Relaxed structures from a DFT study of the rock-salt ZrN(001) / fcc Rh(111) junction

They can include metastable forms and reference structures, such as a clean host or a free molecule. Learned potentials proposed many of the starting structures, and made any amorphous part.

The stack (15 N, 25 Rh and 15 Zr atoms), relaxed in r2SCAN under constraints:
55
Lattice="4.6204 0 0 -2.3102 6.7989 0 0 0 34" pbc="T T F"
N 0 0 6.5
Zr 2.31 0 6.5
Zr 0 2.266 6.5
N 2.31 2.266 6.5
N 0 4.533 6.5
Zr 2.31 4.533 6.5
Zr 0 0 8.795
N 2.31 0 8.795
N 0 2.266 8.795
Zr 2.31 2.266 8.795
Zr 0 4.533 8.795
N 2.31 4.533 8.795
Zr 2.309 0 11.051
N 4.62 0 11.14
Zr -0.001 2.266 11.051
N 2.309 2.266 11.139
N -0.001 4.533 11.14
Zr 2.309 4.532 11.051
N 2.311 -0.001 13.389
N 0.001 2.266 13.391
N 2.311 4.533 13.389
Zr 2.315 2.266 13.483
Zr -0.001 4.534 13.484
Zr 2.309 6.797 13.484
N 0.003 0.001 15.572
N 2.312 2.266 15.569
N 0.003 4.531 15.572
Zr 0.044 2.266 16.106
Zr 2.291 4.535 16.126
Zr -0.02 6.796 16.126
Rh 3.48 2.267 18.432
Rh -1.13 5.009 18.441
Rh 1.181 6.325 18.441
Rh 1.18 0.935 18.475
Rh 1.18 3.599 18.475
Rh 4.237 0.911 20.675
Rh 1.927 2.268 20.691
Rh -0.384 3.624 20.675
Rh 1.944 4.985 20.678
Rh -0.366 6.349 20.678
Rh 2.692 0.91 22.87
Rh 0.381 2.27 22.875
Rh 2.692 3.63 22.871
Rh 0.385 4.988 22.86
Rh -1.926 6.35 22.86
Rh 1.143 0.91 25.034
Rh 3.453 2.27 25.034
Rh 1.143 3.63 25.034
Rh -1.168 4.99 25.034
Rh 1.143 6.349 25.034
Rh 4.213 0.91 27.226
Rh 1.903 2.27 27.226
Rh -0.407 3.63 27.226
Rh 1.903 4.99 27.226
Rh -0.407 6.349 27.226

The stack (15 N, 25 Rh and 15 Zr atoms), relaxed in r2SCAN under constraints:
55
Lattice="4.6204 0 0 -2.3102 6.7989 0 0 0 34" pbc="T T F"
N 0 0 6.5
Zr 2.31 0 6.5
Zr 0 2.266 6.5
N 2.31 2.266 6.5
N 0 4.533 6.5
Zr 2.31 4.533 6.5
Zr 0 0 8.795
N 2.31 0 8.795
N 0 2.266 8.795
Zr 2.31 2.266 8.795
Zr 0 4.533 8.795
N 2.31 4.533 8.795
N -0.001 0 11.14
Zr 2.31 0 11.051
Zr -0.001 2.267 11.052
N 2.31 2.267 11.14
N -0.001 4.533 11.139
Zr 2.31 4.533 11.051
N 2.31 0 13.386
N 0.001 2.266 13.396
N 2.31 4.532 13.388
Zr 2.306 2.265 13.483
Zr 0.002 4.534 13.484
Zr -2.31 6.798 13.484
N 2.314 2.265 15.572
N 0.002 4.535 15.57
N -2.307 6.794 15.571
Zr 2.323 0.001 16.131
Zr -0.039 2.264 16.108
Zr 2.34 4.531 16.121
Rh 1.197 2.156 18.405
Rh 3.506 0.814 18.465
Rh -1.113 3.527 18.473
Rh 1.185 4.922 18.453
Rh -1.122 6.199 18.466
Rh 1.951 0.803 20.675
Rh -0.345 2.165 20.674
Rh 1.948 3.525 20.673
Rh -0.369 4.884 20.69
Rh 1.941 6.242 20.685
Rh 0.4 0.805 22.863
Rh 2.712 2.166 22.859
Rh 0.399 3.526 22.865
Rh 2.706 4.884 22.875
Rh 0.396 6.246 22.874
Rh 3.468 0.806 25.034
Rh 1.158 2.166 25.034
Rh -1.152 3.526 25.034
Rh 1.158 4.885 25.034
Rh -1.152 6.245 25.034
Rh 1.918 0.806 27.226
Rh -0.392 2.166 27.226
Rh 1.918 3.526 27.226
Rh -0.392 4.885 27.226
Rh 1.918 6.245 27.226

The stack (15 N, 25 Rh and 15 Zr atoms), relaxed in r2SCAN under constraints:
55
Lattice="4.6204 0 0 -2.3102 6.7989 0 0 0 34" pbc="T T F"
N 0 0 6.5
Zr 2.31 0 6.5
Zr 0 2.266 6.5
N 2.31 2.266 6.5
N 0 4.533 6.5
Zr 2.31 4.533 6.5
Zr 0 0 8.795
N 2.31 0 8.795
N 0 2.266 8.795
Zr 2.31 2.266 8.795
Zr 0 4.533 8.795
N 2.31 4.533 8.795
N 0.001 0 11.142
Zr 2.311 0 11.053
Zr 0.001 2.266 11.052
N 2.311 2.266 11.141
N 0.001 4.532 11.141
Zr 2.311 4.532 11.052
N 2.309 0 13.398
N 0.001 2.266 13.387
N 2.311 4.533 13.387
Zr 0.005 0 13.485
Zr 2.31 2.268 13.486
Zr 0 4.531 13.486
N 4.617 0 15.573
N 2.309 2.271 15.572
N -0.001 4.529 15.573
Zr 2.352 0 16.105
Zr -0.021 2.265 16.127
Zr 2.291 4.534 16.128
Rh -1.198 6.789 18.403
Rh 3.423 1.348 18.472
Rh 1.124 2.754 18.462
Rh -1.186 4.027 18.463
Rh 1.113 5.434 18.471
Rh 0.361 1.351 20.676
Rh 2.679 2.711 20.691
Rh 0.368 4.069 20.69
Rh 2.67 5.429 20.676
Rh 0.344 6.79 20.676
Rh 1.91 1.349 22.866
Rh -0.397 2.707 22.877
Rh 1.914 4.069 22.877
Rh -0.4 5.427 22.866
Rh 1.908 6.788 22.861
Rh 3.462 1.348 25.037
Rh 1.152 2.708 25.037
Rh -1.159 4.068 25.037
Rh 1.152 5.428 25.037
Rh -1.159 6.787 25.037
Rh 0.391 1.348 27.229
Rh 2.702 2.708 27.229
Rh 0.391 4.068 27.229
Rh 2.702 5.428 27.229
Rh 0.391 6.787 27.229

The stack (15 N, 25 Rh and 15 Zr atoms), relaxed in r2SCAN under constraints:
55
Lattice="4.6204 0 0 -2.3102 6.7989 0 0 0 34" pbc="T T F"
N 0 0 6.5
Zr 2.31 0 6.5
Zr 0 2.266 6.5
N 2.31 2.266 6.5
N 0 4.533 6.5
Zr 2.31 4.533 6.5
Zr 0 0 8.795
N 2.31 0 8.795
N 0 2.266 8.795
Zr 2.31 2.266 8.795
Zr 0 4.533 8.795
N 2.31 4.533 8.795
N 0.001 0 11.142
Zr 2.311 0 11.052
Zr 0 2.266 11.052
N 2.311 2.266 11.141
N 0.001 4.532 11.142
Zr 2.311 4.532 11.052
N 2.311 0 13.39
N 0.001 2.266 13.389
N 2.311 4.533 13.387
Zr 2.307 2.267 13.487
Zr 0.003 4.534 13.488
Zr -2.306 6.797 13.488
N -0.001 0.002 15.574
N 2.309 2.268 15.57
N -0.001 4.529 15.575
Zr -0.044 2.267 16.114
Zr 2.326 4.536 16.137
Zr 0.027 6.796 16.13
Rh 1.113 2.342 18.435
Rh 1.1 5.074 18.441
Rh -1.211 6.391 18.425
Rh 3.412 0.996 18.483
Rh -1.207 3.661 18.483
Rh 0.359 0.976 20.685
Rh 2.673 2.334 20.706
Rh 0.362 3.691 20.688
Rh 2.644 5.056 20.684
Rh 0.329 6.412 20.683
Rh 3.415 0.972 22.871
Rh 1.106 2.335 22.877
Rh -1.205 3.698 22.873
Rh 1.103 5.053 22.869
Rh -1.207 6.416 22.869
Rh 1.865 0.975 25.041
Rh -0.445 2.334 25.041
Rh 1.865 3.694 25.041
Rh -0.445 5.054 25.041
Rh 1.865 6.414 25.041
Rh 0.315 0.975 27.233
Rh 2.625 2.334 27.233
Rh 0.315 3.694 27.233
Rh 2.625 5.054 27.233
Rh 0.315 6.414 27.233

The stack (15 N, 25 Rh and 15 Zr atoms), relaxed in r2SCAN under constraints:
55
Lattice="4.6204 0 0 -2.3102 6.7989 0 0 0 34" pbc="T T F"
N 0 0 6.5
Zr 2.31 0 6.5
Zr 0 2.266 6.5
N 2.31 2.266 6.5
N 0 4.533 6.5
Zr 2.31 4.533 6.5
Zr 0 0 8.795
N 2.31 0 8.795
N 0 2.266 8.795
Zr 2.31 2.266 8.795
Zr 0 4.533 8.795
N 2.31 4.533 8.795
N 0 0 11.141
Zr 2.311 0 11.051
Zr 0.001 2.266 11.051
N 2.311 2.266 11.142
N 0.001 4.532 11.14
Zr 2.311 4.532 11.052
N 2.31 0.001 13.387
N 0 2.267 13.39
N 2.312 4.533 13.388
Zr 0.002 0.002 13.487
Zr 2.313 2.266 13.486
Zr -0.002 4.534 13.487
N 2.308 2.27 15.574
N -0.001 4.535 15.57
N 2.308 6.796 15.574
Zr 2.325 0.004 16.135
Zr 0.025 2.264 16.129
Zr 2.266 4.534 16.114
Rh 1.094 0.541 18.437
Rh 3.403 1.858 18.421
Rh -1.204 4.607 18.436
Rh 1.095 3.262 18.48
Rh 1.098 5.927 18.48
Rh 2.637 0.523 20.681
Rh 0.323 1.878 20.68
Rh 2.663 3.241 20.682
Rh 0.356 4.599 20.703
Rh -1.955 5.957 20.685
Rh 1.096 0.52 22.866
Rh 3.406 1.882 22.867
Rh 1.098 3.238 22.868
Rh -1.211 4.6 22.874
Rh 1.098 5.963 22.87
Rh 4.168 0.521 25.038
Rh 1.858 1.88 25.038
Rh -0.452 3.24 25.038
Rh 1.858 4.6 25.038
Rh -0.452 5.96 25.038
Rh 2.618 0.521 27.23
Rh 0.308 1.88 27.23
Rh 2.618 3.24 27.23
Rh 0.308 4.6 27.23
Rh -2.002 5.96 27.23

The stack (15 N, 23 Rh and 15 Zr atoms), relaxed in r2SCAN under constraints:
53
Lattice="4.6204 0 0 -2.3102 6.7989 0 0 0 34" pbc="T T F"
N 0 0 6.5
Zr 2.31 0 6.5
Zr 0 2.266 6.5
N 2.31 2.266 6.5
N 0 4.533 6.5
Zr 2.31 4.533 6.5
Zr 0 0 8.795
N 2.31 0 8.795
N 0 2.266 8.795
Zr 2.31 2.266 8.795
Zr 0 4.533 8.795
N 2.31 4.533 8.795
N 0 0 11.109
Zr 2.311 0.001 11.063
Zr 0.001 2.266 11.063
N 2.311 2.267 11.11
N 0.002 4.533 11.108
Zr 2.311 4.533 11.061
N 2.309 0 13.429
N 0.001 2.268 13.432
Zr 2.312 2.27 13.385
Zr -0.002 4.532 13.381
N 2.312 4.533 13.436
Zr -2.31 6.797 13.384
N 2.31 2.279 15.533
N 0.015 4.532 15.522
N 2.31 6.792 15.534
Zr 0.001 2.284 15.816
Zr -0.004 6.786 15.804
Zr 2.305 4.531 15.857
Rh 0.039 0.111 17.591
Rh 2.363 2.119 17.586
Rh -0.009 4.574 17.587
Rh 1.365 0.367 19.763
Rh 3.675 1.681 19.761
Rh 1.335 3.104 19.759
Rh 1.341 5.767 19.753
Rh -0.977 4.418 19.853
Rh 2.909 0.346 21.96
Rh 0.6 1.705 21.958
Rh 2.896 3.051 21.973
Rh 0.583 4.426 21.984
Rh -1.721 5.794 21.968
Rh 4.452 0.344 24.13
Rh 2.142 1.704 24.13
Rh -0.169 3.064 24.13
Rh 2.142 4.424 24.13
Rh -0.169 5.784 24.13
Rh 1.381 0.344 26.322
Rh 3.692 1.704 26.322
Rh 1.381 3.064 26.322
Rh -0.929 4.424 26.322
Rh 1.381 5.784 26.322

One of the parted halves (15 N and 15 Zr atoms), relaxed in r2SCAN with the first 12 atoms held:
30
Lattice="4.6204 0 0 -2.3102 6.7989 0 0 0 34" pbc="T T F"
N 0 0 6.5
Zr 2.31 0 6.5
Zr 0 2.266 6.5
N 2.31 2.266 6.5
N 0 4.533 6.5
Zr 2.31 4.533 6.5
Zr 0 0 8.795
N 2.31 0 8.795
N 0 2.266 8.795
Zr 2.31 2.266 8.795
Zr 0 4.533 8.795
N 2.31 4.533 8.795
N 0 0 11.076
Zr 2.31 0 11.112
Zr 0 2.266 11.112
N 2.31 2.266 11.076
N 0 4.533 11.076
Zr 2.31 4.533 11.112
Zr 0 0 13.374
N 2.311 0.001 13.389
N 0 2.266 13.389
Zr 2.31 2.267 13.374
Zr 0 4.533 13.374
N 2.31 4.533 13.388
Zr 2.31 0 15.557
Zr 0 2.267 15.557
Zr 2.31 4.533 15.557
N 0 0 15.733
N 2.31 2.266 15.734
N 0 4.533 15.734

One of the parted halves (25 Rh atoms), relaxed in r2SCAN with the first 10 atoms held:
25
Lattice="4.6204 0 0 -2.3102 6.7989 0 0 0 34" pbc="T T F"
Rh 3.462 1.348 25.037
Rh 1.152 2.708 25.037
Rh -1.159 4.068 25.037
Rh 1.152 5.428 25.037
Rh -1.159 6.787 25.037
Rh 0.391 1.348 27.229
Rh 2.702 2.708 27.229
Rh 0.391 4.068 27.229
Rh 2.702 5.428 27.229
Rh 0.391 6.787 27.229
Rh 3.43 1.349 18.52
Rh 1.119 2.709 18.52
Rh -1.191 4.069 18.52
Rh 1.119 5.429 18.52
Rh -1.191 6.788 18.52
Rh 0.361 1.35 20.668
Rh 2.671 2.709 20.668
Rh 0.361 4.069 20.668
Rh 2.671 5.429 20.668
Rh 0.361 6.789 20.668
Rh 1.912 1.349 22.855
Rh -0.399 2.709 22.855
Rh 1.912 4.069 22.855
Rh -0.399 5.428 22.855
Rh 1.911 6.788 22.855
